Relaxed structures: Pm-3m TiTc(100) on I41/amd ScVO4(110)

6 cells of TiTc(100) on 2 of ScVO4(110), with [010] along [001]; the film is strained by +3.4% and −0.9% in the plane and −0.6% along its normal. The learned potential PET-MAD placed the film on the substrate, for up to three pairs of terminations. DFT then relaxed up to 6 Å on each side of the interface, with the rest of the substrate held and the rest of the film rigid, and the same atoms of each slab alone.

The interface (64 O, 16 Sc, 24 Tc, 24 Ti and 16 V atoms), relaxed in r2SCAN+rVV10:
144
Lattice="3.2922 5.1561 0 -8.0754 5.1561 0 0 0 44.8" pbc="T T F"
O -1.333 1.105 6.993
O -1.035 4.062 6.99
O -3.725 6.261 6.993
O -3.426 9.218 6.99
V -1.192 2.584 7.828
V -3.584 7.74 7.828
Sc -5.231 5.165 8.085
Sc 0.453 5.165 8.085
O -2.611 2.284 8.798
O 0.211 2.877 8.815
O -5.003 7.44 8.798
O -2.18 8.033 8.815
O -6.685 5.58 9.448
O -1.001 5.58 9.448
O -3.781 4.738 9.45
O 1.903 4.738 9.45
Sc -4.035 2.58 10.298
Sc -6.427 7.736 10.298
V 0.002 0.001 10.353
V -2.39 5.157 10.353
O -0.193 1.397 11.28
O -2.193 3.754 11.271
O -2.585 6.553 11.28
O -4.584 8.91 11.271
O -5.047 3.737 11.813
O 0.637 3.737 11.813
O -5.417 6.574 11.809
O 0.267 6.574 11.809
Sc -1.196 2.578 12.738
V -5.234 5.156 12.738
V 0.45 5.156 12.738
Sc -3.587 7.734 12.738
O -6.602 4.733 13.663
O -0.918 4.733 13.663
O -3.865 5.579 13.663
O 1.818 5.579 13.663
O 0.278 2.155 14.207
O -2.67 3.001 14.207
O -2.114 7.311 14.207
O -5.061 8.157 14.207
Sc 0 0 15.133
V -4.038 2.578 15.133
V 1.646 2.578 15.133
Sc -2.392 5.156 15.133
O -4.229 3.997 16.058
O 1.454 3.997 16.058
O -6.237 6.315 16.058
O -0.554 6.315 16.058
O -1.004 1.159 16.603
O -1.388 3.997 16.603
O -3.396 6.315 16.603
O -3.779 9.153 16.603
V -1.196 2.578 17.528
Sc -5.234 5.156 17.528
Sc 0.45 5.156 17.528
V -3.587 7.734 17.528
O -2.564 2.155 18.453
O 0.172 3.001 18.453
O -4.955 7.311 18.453
O -2.219 8.157 18.453
O -3.76 4.733 18.998
O 1.924 4.733 18.998
O -6.707 5.579 18.998
O -1.023 5.579 18.998
V 0 0 19.923
Sc -4.038 2.578 19.923
Sc 1.646 2.578 19.923
V -2.392 5.156 19.923
O -0.193 1.424 20.849
O -2.198 3.732 20.849
O -2.594 6.558 20.884
O -4.58 8.911 20.884
O -5.011 3.716 21.405
O 0.672 3.728 21.373
O -5.455 6.596 21.403
O 0.231 6.584 21.373
V 0.451 5.156 22.245
Sc -1.196 2.578 22.344
V -5.233 5.156 22.262
Sc -3.587 7.735 22.403
O -0.948 4.681 23.119
O 1.849 5.633 23.12
O -6.599 4.682 23.184
O -3.867 5.632 23.185
O 0.228 2.227 23.975
O -2.619 2.931 23.973
O -2.252 7.41 24.124
O -4.923 8.06 24.12
Sc 3.28 5.139 24.468
Sc -2.377 5.177 24.467
V 1.617 2.616 24.929
V -0.714 7.698 24.93
O 1.672 4.379 25.508
O -0.767 5.935 25.507
O -3.858 4.286 25.757
O -6.602 6.028 25.756
Ti -5.23 5.157 27.125
Ti 0.425 1.592 27.363
Ti -2.808 3.566 27.362
Ti 1.703 4.299 27.399
Ti -0.792 6.014 27.398
Ti -3.582 7.734 27.464
Tc -1.984 1.328 28.775
Tc -0.398 3.83 28.776
Tc -3.079 5.625 28.774
Tc -5.714 7.291 28.789
Tc -1.452 8.18 28.789
Tc -4.087 9.845 28.773
Ti 0.157 1.71 30.345
Ti -2.54 3.449 30.345
Ti -5.229 5.157 30.343
Ti 1.78 4.308 30.372
Ti -0.87 6.007 30.372
Ti -3.583 7.736 30.388
Tc -2.017 1.291 31.878
Tc -4.7 3.015 31.876
Tc -0.367 3.87 31.878
Tc -7.396 4.733 31.878
Tc -3.063 5.584 31.878
Tc -5.76 7.301 31.876
Ti 0.153 1.721 33.39
Ti -2.539 3.44 33.39
Ti 1.799 4.299 33.39
Ti -5.231 5.159 33.39
Ti -0.893 6.018 33.39
Ti -3.584 7.737 33.39
Tc -2.012 1.294 34.944
Tc -4.704 3.012 34.944
Tc -0.366 3.872 34.944
Tc -7.396 4.731 34.944
Tc -3.058 5.59 34.944
Tc -5.75 7.309 34.944
Ti 0.159 1.724 36.482
Ti -2.533 3.442 36.482
Ti 1.805 4.302 36.482
Ti -5.225 5.161 36.482
Ti -0.887 6.02 36.482
Ti -3.579 7.739 36.482
Tc -2.013 1.296 37.791
Tc -4.704 3.015 37.791
Tc -0.366 3.874 37.791
Tc -7.396 4.734 37.791
Tc -3.058 5.593 37.791
Tc -5.75 7.312 37.791

The strained slab of Pm-3m TiTc(100) alone (24 Tc and 24 Ti atoms), relaxed in r2SCAN+rVV10:
48
Lattice="3.2922 5.1561 0 -8.0754 5.1561 0 0 0 24" pbc="T T F"
Ti 0.159 1.722 6.799
Ti -2.533 3.44 6.799
Ti 1.805 4.3 6.799
Ti -5.225 5.159 6.799
Ti -0.887 6.019 6.799
Ti -3.579 7.737 6.799
Tc -2.012 1.293 8.102
Tc -4.704 3.012 8.102
Tc -0.366 3.872 8.102
Tc -7.396 4.731 8.102
Tc -3.058 5.59 8.102
Tc -5.75 7.309 8.102
Ti 0.156 1.723 9.747
Ti -2.536 3.442 9.747
Ti 1.802 4.301 9.747
Ti -5.228 5.161 9.747
Ti -0.89 6.02 9.747
Ti -3.582 7.739 9.747
Tc -2.015 1.295 11.239
Tc -4.706 3.013 11.239
Tc -0.368 3.873 11.239
Tc -7.398 4.732 11.239
Tc -3.06 5.591 11.239
Tc -5.752 7.31 11.239
Ti 0.153 1.725 12.761
Ti -2.539 3.443 12.761
Ti 1.799 4.303 12.761
Ti -5.231 5.162 12.761
Ti -0.893 6.021 12.761
Ti -3.584 7.74 12.761
Tc -2.012 1.297 14.316
Tc -4.704 3.016 14.316
Tc -0.366 3.875 14.316
Tc -7.396 4.734 14.316
Tc -3.058 5.594 14.316
Tc -5.75 7.313 14.316
Ti 0.159 1.727 15.854
Ti -2.533 3.446 15.854
Ti 1.805 4.305 15.854
Ti -5.225 5.164 15.854
Ti -0.887 6.024 15.854
Ti -3.579 7.742 15.854
Tc -2.013 1.3 17.163
Tc -4.704 3.018 17.163
Tc -0.366 3.878 17.163
Tc -7.396 4.737 17.163
Tc -3.058 5.596 17.163
Tc -5.75 7.315 17.163

The interface (64 O, 16 Sc, 24 Tc, 24 Ti and 16 V atoms), relaxed in r2SCAN+rVV10:
144
Lattice="3.2922 5.1561 0 -8.0754 5.1561 0 0 0 44.8" pbc="T T F"
O -1.333 1.105 6.99
O -1.035 4.062 6.987
O -3.725 6.261 6.99
O -3.426 9.218 6.987
V -1.192 2.584 7.825
V -3.584 7.74 7.825
Sc -5.231 5.165 8.082
Sc 0.453 5.165 8.082
O -2.611 2.284 8.794
O 0.211 2.877 8.812
O -5.003 7.44 8.794
O -2.18 8.033 8.812
O -3.781 4.738 9.447
O 1.903 4.738 9.447
O -6.685 5.58 9.445
O -1.001 5.58 9.445
Sc -4.035 2.58 10.295
Sc -6.427 7.736 10.295
V 0.002 0.001 10.35
V -2.39 5.157 10.35
O -0.193 1.397 11.277
O -2.193 3.754 11.268
O -2.585 6.553 11.277
O -4.584 8.91 11.268
O -5.047 3.737 11.81
O 0.637 3.737 11.81
O -5.417 6.574 11.806
O 0.267 6.574 11.806
Sc -1.196 2.578 12.735
V -5.234 5.156 12.735
V 0.45 5.156 12.735
Sc -3.587 7.734 12.735
O -6.602 4.733 13.66
O -0.918 4.733 13.66
O -3.865 5.579 13.66
O 1.818 5.579 13.66
O 0.278 2.155 14.204
O -2.67 3.001 14.204
O -2.114 7.311 14.204
O -5.061 8.157 14.204
Sc 0 0 15.13
V -4.038 2.578 15.13
V 1.646 2.578 15.13
Sc -2.392 5.156 15.13
O -4.229 3.997 16.055
O 1.454 3.997 16.055
O -6.237 6.315 16.055
O -0.554 6.315 16.055
O -1.004 1.159 16.6
O -1.388 3.997 16.6
O -3.396 6.315 16.6
O -3.779 9.153 16.6
V -1.196 2.578 17.525
Sc -5.234 5.156 17.525
Sc 0.45 5.156 17.525
V -3.587 7.734 17.525
O -2.564 2.155 18.45
O 0.172 3.001 18.45
O -4.955 7.311 18.45
O -2.219 8.157 18.45
O -3.76 4.733 18.995
O 1.924 4.733 18.995
O -6.707 5.579 18.995
O -1.023 5.579 18.995
V 0 0 19.92
Sc -4.038 2.578 19.92
Sc 1.646 2.578 19.92
V -2.392 5.156 19.92
O -0.191 1.427 20.84
O -2.193 3.736 20.845
O -2.588 6.568 20.862
O -4.583 8.905 20.866
O -5.009 3.732 21.399
O 0.676 3.736 21.378
O -5.448 6.577 21.384
O 0.224 6.572 21.359
Sc -1.173 2.588 22.345
V -5.225 5.162 22.283
V 0.454 5.164 22.257
Sc -3.572 7.742 22.371
O -0.93 4.69 23.143
O 1.845 5.655 23.128
O -6.602 4.703 23.187
O -3.851 5.635 23.19
O 0.262 2.193 23.922
O -2.635 2.98 23.898
O -2.185 7.414 23.996
O -4.981 8.076 23.968
Sc -2.355 5.21 24.534
Sc 3.266 5.167 24.518
V -3.994 2.57 24.87
V 1.647 2.618 24.88
O 1.558 4.311 25.41
O -0.607 6.037 25.409
O -3.976 4.301 25.628
O -6.485 6.017 25.63
Tc -5.026 5.473 27.021
Tc 0.51 1.481 27.324
Tc -2.878 3.691 27.31
Tc 1.867 4.197 27.349
Tc -0.967 6.09 27.339
Tc -3.809 7.347 27.336
Ti -2.007 1.303 28.712
Ti -0.362 3.856 28.743
Ti -4.668 3.028 28.809
Ti -4.105 9.872 28.815
Ti -2.98 5.573 28.959
Ti -5.813 7.328 28.952
Tc 0.127 1.706 30.337
Tc -2.513 3.413 30.331
Tc 1.782 4.312 30.345
Tc -0.849 6.006 30.347
Tc -3.579 7.726 30.332
Tc -5.224 5.143 30.357
Ti -2.004 1.292 31.845
Ti -4.703 3.009 31.866
Ti -0.365 3.856 31.87
Ti -3.048 5.578 31.897
Ti -5.755 7.299 31.895
Ti -4.095 9.871 31.868
Tc 0.163 1.717 33.417
Tc -2.529 3.436 33.417
Tc 1.809 4.295 33.417
Tc -5.221 5.155 33.417
Tc -0.883 6.014 33.417
Tc -3.575 7.733 33.417
Ti -2.005 1.288 34.894
Ti -4.696 3.006 34.894
Ti -0.358 3.866 34.894
Ti -7.388 4.725 34.894
Ti -3.05 5.584 34.894
Ti -5.742 7.303 34.894
Tc 0.166 1.717 36.536
Tc -2.526 3.435 36.536
Tc 1.812 4.295 36.536
Tc -5.218 5.154 36.536
Tc -0.88 6.013 36.536
Tc -3.572 7.732 36.536
Ti -2 1.285 37.805
Ti -4.692 3.003 37.805
Ti -0.354 3.863 37.805
Ti -7.384 4.722 37.805
Ti -3.046 5.582 37.805
Ti -5.738 7.3 37.805

The strained slab of Pm-3m TiTc(100) alone (24 Tc and 24 Ti atoms), relaxed in r2SCAN+rVV10:
48
Lattice="3.2922 5.1561 0 -8.0754 5.1561 0 0 0 24" pbc="T T F"
Tc 0.415 2.056 6.841
Tc -2.436 3.109 6.797
Tc 1.858 3.978 6.8
Tc -5.231 5.61 6.799
Tc -0.926 6.471 6.798
Tc -3.762 7.521 6.84
Ti -1.963 1.314 8.282
Ti -4.69 3.111 8.283
Ti -0.347 3.974 8.292
Ti -7.364 4.79 8.278
Ti -3.014 5.606 8.292
Ti -5.715 7.37 8.496
Tc 0.182 1.794 9.807
Tc -2.491 3.482 9.771
Tc 1.838 4.371 9.808
Tc -5.198 5.211 9.809
Tc -0.869 6.099 9.77
Tc -3.539 7.787 9.809
Ti -1.977 1.351 11.325
Ti -4.674 3.075 11.325
Ti -0.348 3.946 11.338
Ti -7.363 4.791 11.347
Ti -3.011 5.634 11.339
Ti -5.717 7.369 11.392
Tc 0.191 1.782 12.886
Tc -2.501 3.501 12.886
Tc 1.837 4.36 12.886
Tc -5.193 5.219 12.886
Tc -0.855 6.079 12.886
Tc -3.547 7.797 12.886
Ti -1.977 1.352 14.363
Ti -4.668 3.071 14.363
Ti -0.331 3.93 14.363
Ti -7.36 4.79 14.363
Ti -3.022 5.649 14.363
Ti -5.714 7.368 14.363
Tc 0.194 1.781 16.005
Tc -2.498 3.5 16.005
Tc 1.84 4.359 16.005
Tc -5.19 5.219 16.005
Tc -0.852 6.078 16.005
Tc -3.544 7.797 16.005
Ti -1.973 1.349 17.274
Ti -4.664 3.068 17.274
Ti -0.326 3.927 17.274
Ti -7.356 4.787 17.274
Ti -3.018 5.646 17.274
Ti -5.71 7.365 17.274
